PbInNH2 (P-6m2)

PbInNH2 was built from CaScNH2 (P-6m2; itself a randomly generated crystal) by replacing Sc by In, then replacing Ca by Pb.

We optimised the atoms and lattice with plane-wave rev-vdW-DF2 in VASP, keeping the symmetry.

Computing times, on virtual CPUs of a shared server
Method | k-points | One run
rev-vdW-DF2 (VASP) | 13×13×5 | 3 min on 1 CPU
TPSS (VASP) | 13×13×5 | 7.3 min on 1 CPU
HSE06 (VASP) | 7×7×3 | 10 min on 4 CPUs
One run is the wall time to compute the 5-atom cell from scratch, at fixed geometry with those k-points, plus any analysis of its bands, orbitals and charges, which differs between methods.

A machine-learned potential finds that this structure, once disturbed, distorts and gains at least 249 meV per atom. The density of states is a broadened average over interpolated bands, and can be 20% or more from the value at the Fermi level itself. The orbitals' densities at the program's own Fermi level add up to more than the rev-vdW-DF2 density of states. Two such values in three are over 10% too low, and some by half.

data_PbInNH2
_symmetry_space_group_name_H-M 'P-6m2'
_symmetry_Int_Tables_number 187
_cell_length_a 3.544
_cell_length_b 3.544
_cell_length_c 8.618
_cell_angle_alpha 90
_cell_angle_beta 90
_cell_angle_gamma 120
loop_
_atom_site_label
_atom_site_fract_x
_atom_site_fract_y
_atom_site_fract_z
H1 0 0 0.362
N1 0 0 0
Pb1 0.6667 0.3333 0.5
In1 0.3333 0.6667 0

Property | rev-vdW-DF2
Formation energy (eV/atom) | 0.569
Volume per atom (Å³) | 18.75
Density of states at E_F (states/eV per atom) | 0.13

It has no band gap in rev-vdW-DF2.

In rev-vdW-DF2 it is unstable against its elements.